Relaxed structures from a DFT study of Rh (Fm-3m); under a constant hydrostatic pressure of 4 GPa, in tension along [100]

They can include metastable forms, forms that only their symmetry keeps from distorting, and reference structures, such as a clean host or a free molecule. Many lattices were held, and may come from another functional.

The crystal (Rh), relaxed in r2SCAN with its tensile strain held at 1% and its other strains free, under a hydrostatic pressure of 4 GPa:
{"group": "I4/mmm", "cell": {"a": 2.667, "c": 3.821}, "sites": [["Rh", "2a", 0, 0, 0]]}

The crystal (Rh), relaxed in r2SCAN with its tensile strain held at 2.5% and its other strains free, under a hydrostatic pressure of 4 GPa:
{"group": "I4/mmm", "cell": {"a": 2.655, "c": 3.877}, "sites": [["Rh", "2a", 0, 0, 0]]}

The crystal (Rh), relaxed in r2SCAN with its tensile strain held at 5% and its other strains free, under a hydrostatic pressure of 4 GPa:
{"group": "I4/mmm", "cell": {"a": 2.638, "c": 3.972}, "sites": [["Rh", "2a", 0, 0, 0]]}

The crystal (Rh), relaxed in r2SCAN with its tensile strain held at 7.5% and its other strains free, under a hydrostatic pressure of 4 GPa:
{"group": "I4/mmm", "cell": {"a": 2.622, "c": 4.067}, "sites": [["Rh", "2a", 0, 0, 0]]}

The crystal (Rh), relaxed in r2SCAN with its tensile strain held at 10% and its other strains free, under a hydrostatic pressure of 4 GPa:
{"group": "I4/mmm", "cell": {"a": 2.608, "c": 4.161}, "sites": [["Rh", "2a", 0, 0, 0]]}

The crystal (Rh), relaxed in r2SCAN with its tensile strain held at 12.5% and its other strains free, under a hydrostatic pressure of 4 GPa:
{"group": "I4/mmm", "cell": {"a": 2.593, "c": 4.256}, "sites": [["Rh", "2a", 0, 0, 0]]}

The crystal (Rh), relaxed in r2SCAN with its tensile strain held at 15% and its other strains free, under a hydrostatic pressure of 4 GPa:
{"group": "I4/mmm", "cell": {"a": 2.577, "c": 4.35}, "sites": [["Rh", "2a", 0, 0, 0]]}

The crystal (Rh), relaxed in r2SCAN with its tensile strain held at 17.5% and its other strains free, under a hydrostatic pressure of 4 GPa:
{"group": "I4/mmm", "cell": {"a": 2.561, "c": 4.445}, "sites": [["Rh", "2a", 0, 0, 0]]}

The crystal (Rh), relaxed in r2SCAN with its tensile strain held at 20% and its other strains free, under a hydrostatic pressure of 4 GPa:
{"group": "I4/mmm", "cell": {"a": 2.546, "c": 4.539}, "sites": [["Rh", "2a", 0, 0, 0]]}

The crystal (Rh), relaxed in r2SCAN with its tensile strain held at 22.5% and its other strains free, under a hydrostatic pressure of 4 GPa:
{"group": "I4/mmm", "cell": {"a": 2.535, "c": 4.634}, "sites": [["Rh", "2a", 0, 0, 0]]}

The crystal (Rh), relaxed in r2SCAN with its tensile strain held at 25% and its other strains free, under a hydrostatic pressure of 4 GPa:
{"group": "I4/mmm", "cell": {"a": 2.524, "c": 4.729}, "sites": [["Rh", "2a", 0, 0, 0]]}

The crystal (Rh), relaxed in r2SCAN with its tensile strain held at 27.5% and its other strains free, under a hydrostatic pressure of 4 GPa:
{"group": "I4/mmm", "cell": {"a": 2.514, "c": 4.823}, "sites": [["Rh", "2a", 0, 0, 0]]}

The crystal (Rh), relaxed in r2SCAN with its tensile strain held at 35% and its other strains free, under a hydrostatic pressure of 4 GPa:
{"group": "I4/mmm", "cell": {"a": 2.489, "c": 5.107}, "sites": [["Rh", "2a", 0, 0, 0]]}

The crystal (Rh), relaxed in r2SCAN with its tensile strain held at 37.5% and its other strains free, under a hydrostatic pressure of 4 GPa:
{"group": "I4/mmm", "cell": {"a": 2.481, "c": 5.201}, "sites": [["Rh", "2a", 0, 0, 0]]}

The crystal (Rh), relaxed in r2SCAN with its tensile strain held at 30% and its other strains free, under a hydrostatic pressure of 4 GPa:
{"group": "I4/mmm", "cell": {"a": 2.505, "c": 4.918}, "sites": [["Rh", "2a", 0, 0, 0]]}

The crystal (Rh), relaxed in r2SCAN with its tensile strain held at 32.5% and its other strains free, under a hydrostatic pressure of 4 GPa:
{"group": "I4/mmm", "cell": {"a": 2.497, "c": 5.012}, "sites": [["Rh", "2a", 0, 0, 0]]}

The crystal (Rh), relaxed in PBEsol with its tensile strain held at 1% and its other strains free, under a hydrostatic pressure of 4 GPa:
{"group": "I4/mmm", "cell": {"a": 2.653, "c": 3.801}, "sites": [["Rh", "2a", 0, 0, 0]]}

The crystal (Rh), relaxed in PBEsol with its tensile strain held at 2.5% and its other strains free, under a hydrostatic pressure of 4 GPa:
{"group": "I4/mmm", "cell": {"a": 2.642, "c": 3.858}, "sites": [["Rh", "2a", 0, 0, 0]]}

The crystal (Rh), relaxed in PBEsol with its tensile strain held at 5% and its other strains free, under a hydrostatic pressure of 4 GPa:
{"group": "I4/mmm", "cell": {"a": 2.625, "c": 3.952}, "sites": [["Rh", "2a", 0, 0, 0]]}

The crystal (Rh), relaxed in PBEsol with its tensile strain held at 7.5% and its other strains free, under a hydrostatic pressure of 4 GPa:
{"group": "I4/mmm", "cell": {"a": 2.609, "c": 4.046}, "sites": [["Rh", "2a", 0, 0, 0]]}

The crystal (Rh), relaxed in PBEsol with its tensile strain held at 10% and its other strains free, under a hydrostatic pressure of 4 GPa:
{"group": "I4/mmm", "cell": {"a": 2.594, "c": 4.14}, "sites": [["Rh", "2a", 0, 0, 0]]}

The crystal (Rh), relaxed in PBEsol with its tensile strain held at 12.5% and its other strains free, under a hydrostatic pressure of 4 GPa:
{"group": "I4/mmm", "cell": {"a": 2.58, "c": 4.234}, "sites": [["Rh", "2a", 0, 0, 0]]}

The crystal (Rh), relaxed in PBEsol with its tensile strain held at 15% and its other strains free, under a hydrostatic pressure of 4 GPa:
{"group": "I4/mmm", "cell": {"a": 2.564, "c": 4.328}, "sites": [["Rh", "2a", 0, 0, 0]]}

The crystal (Rh), relaxed in PBEsol with its tensile strain held at 17.5% and its other strains free, under a hydrostatic pressure of 4 GPa:
{"group": "I4/mmm", "cell": {"a": 2.549, "c": 4.422}, "sites": [["Rh", "2a", 0, 0, 0]]}

The crystal (Rh), relaxed in PBEsol with its tensile strain held at 20% and its other strains free, under a hydrostatic pressure of 4 GPa:
{"group": "I4/mmm", "cell": {"a": 2.535, "c": 4.517}, "sites": [["Rh", "2a", 0, 0, 0]]}

The crystal (Rh), relaxed in PBEsol with its tensile strain held at 22.5% and its other strains free, under a hydrostatic pressure of 4 GPa:
{"group": "I4/mmm", "cell": {"a": 2.523, "c": 4.611}, "sites": [["Rh", "2a", 0, 0, 0]]}

The crystal (Rh), relaxed in PBEsol with its tensile strain held at 25% and its other strains free, under a hydrostatic pressure of 4 GPa:
{"group": "I4/mmm", "cell": {"a": 2.513, "c": 4.705}, "sites": [["Rh", "2a", 0, 0, 0]]}

The crystal (Rh), relaxed in PBEsol with its tensile strain held at 27.5% and its other strains free, under a hydrostatic pressure of 4 GPa:
{"group": "I4/mmm", "cell": {"a": 2.504, "c": 4.799}, "sites": [["Rh", "2a", 0, 0, 0]]}

The crystal (Rh), relaxed in PBEsol with its tensile strain held at 30% and its other strains free, under a hydrostatic pressure of 4 GPa:
{"group": "I4/mmm", "cell": {"a": 2.495, "c": 4.893}, "sites": [["Rh", "2a", 0, 0, 0]]}

The crystal (Rh), relaxed in PBEsol with its tensile strain held at 35% and its other strains free, under a hydrostatic pressure of 4 GPa:
{"group": "I4/mmm", "cell": {"a": 2.479, "c": 5.081}, "sites": [["Rh", "2a", 0, 0, 0]]}

The crystal (Rh), relaxed in PBEsol with its tensile strain held at 37.5% and its other strains free, under a hydrostatic pressure of 4 GPa:
{"group": "I4/mmm", "cell": {"a": 2.472, "c": 5.175}, "sites": [["Rh", "2a", 0, 0, 0]]}

The crystal (Rh), relaxed in PBEsol with its tensile strain held at 40% and its other strains free, under a hydrostatic pressure of 4 GPa:
{"group": "I4/mmm", "cell": {"a": 2.466, "c": 5.269}, "sites": [["Rh", "2a", 0, 0, 0]]}

The crystal (Rh), relaxed in PBEsol with its tensile strain held at 32.5% and its other strains free, under a hydrostatic pressure of 4 GPa:
{"group": "I4/mmm", "cell": {"a": 2.487, "c": 4.987}, "sites": [["Rh", "2a", 0, 0, 0]]}

The crystal (Rh), relaxed in RPBE with its tensile strain held at 1% and its other strains free, under a hydrostatic pressure of 4 GPa:
{"group": "I4/mmm", "cell": {"a": 2.702, "c": 3.871}, "sites": [["Rh", "2a", 0, 0, 0]]}

The crystal (Rh), relaxed in RPBE with its tensile strain held at 2.5% and its other strains free, under a hydrostatic pressure of 4 GPa:
{"group": "I4/mmm", "cell": {"a": 2.691, "c": 3.929}, "sites": [["Rh", "2a", 0, 0, 0]]}

The crystal (Rh), relaxed in RPBE with its tensile strain held at 5% and its other strains free, under a hydrostatic pressure of 4 GPa:
{"group": "I4/mmm", "cell": {"a": 2.674, "c": 4.024}, "sites": [["Rh", "2a", 0, 0, 0]]}

The crystal (Rh), relaxed in RPBE with its tensile strain held at 7.5% and its other strains free, under a hydrostatic pressure of 4 GPa:
{"group": "I4/mmm", "cell": {"a": 2.658, "c": 4.12}, "sites": [["Rh", "2a", 0, 0, 0]]}

The crystal (Rh), relaxed in RPBE with its tensile strain held at 10% and its other strains free, under a hydrostatic pressure of 4 GPa:
{"group": "I4/mmm", "cell": {"a": 2.644, "c": 4.216}, "sites": [["Rh", "2a", 0, 0, 0]]}

The crystal (Rh), relaxed in RPBE with its tensile strain held at 12.5% and its other strains free, under a hydrostatic pressure of 4 GPa:
{"group": "I4/mmm", "cell": {"a": 2.629, "c": 4.312}, "sites": [["Rh", "2a", 0, 0, 0]]}

The crystal (Rh), relaxed in RPBE with its tensile strain held at 15% and its other strains free, under a hydrostatic pressure of 4 GPa:
{"group": "I4/mmm", "cell": {"a": 2.614, "c": 4.408}, "sites": [["Rh", "2a", 0, 0, 0]]}

The crystal (Rh), relaxed in RPBE with its tensile strain held at 17.5% and its other strains free, under a hydrostatic pressure of 4 GPa:
{"group": "I4/mmm", "cell": {"a": 2.599, "c": 4.504}, "sites": [["Rh", "2a", 0, 0, 0]]}

The crystal (Rh), relaxed in RPBE with its tensile strain held at 20% and its other strains free, under a hydrostatic pressure of 4 GPa:
{"group": "I4/mmm", "cell": {"a": 2.584, "c": 4.599}, "sites": [["Rh", "2a", 0, 0, 0]]}

The crystal (Rh), relaxed in RPBE with its tensile strain held at 22.5% and its other strains free, under a hydrostatic pressure of 4 GPa:
{"group": "I4/mmm", "cell": {"a": 2.573, "c": 4.695}, "sites": [["Rh", "2a", 0, 0, 0]]}

The crystal (Rh), relaxed in RPBE with its tensile strain held at 25% and its other strains free, under a hydrostatic pressure of 4 GPa:
{"group": "I4/mmm", "cell": {"a": 2.562, "c": 4.791}, "sites": [["Rh", "2a", 0, 0, 0]]}

The crystal (Rh), relaxed in RPBE with its tensile strain held at 27.5% and its other strains free, under a hydrostatic pressure of 4 GPa:
{"group": "I4/mmm", "cell": {"a": 2.553, "c": 4.887}, "sites": [["Rh", "2a", 0, 0, 0]]}

The crystal (Rh), relaxed in RPBE with its tensile strain held at 30% and its other strains free, under a hydrostatic pressure of 4 GPa:
{"group": "I4/mmm", "cell": {"a": 2.545, "c": 4.983}, "sites": [["Rh", "2a", 0, 0, 0]]}

The crystal (Rh), relaxed in RPBE with its tensile strain held at 35% and its other strains free, under a hydrostatic pressure of 4 GPa:
{"group": "I4/mmm", "cell": {"a": 2.529, "c": 5.174}, "sites": [["Rh", "2a", 0, 0, 0]]}

The crystal (Rh), relaxed in RPBE with its tensile strain held at 37.5% and its other strains free, under a hydrostatic pressure of 4 GPa:
{"group": "I4/mmm", "cell": {"a": 2.522, "c": 5.27}, "sites": [["Rh", "2a", 0, 0, 0]]}

The crystal (Rh), relaxed in RPBE with its tensile strain held at 32.5% and its other strains free, under a hydrostatic pressure of 4 GPa:
{"group": "I4/mmm", "cell": {"a": 2.536, "c": 5.078}, "sites": [["Rh", "2a", 0, 0, 0]]}
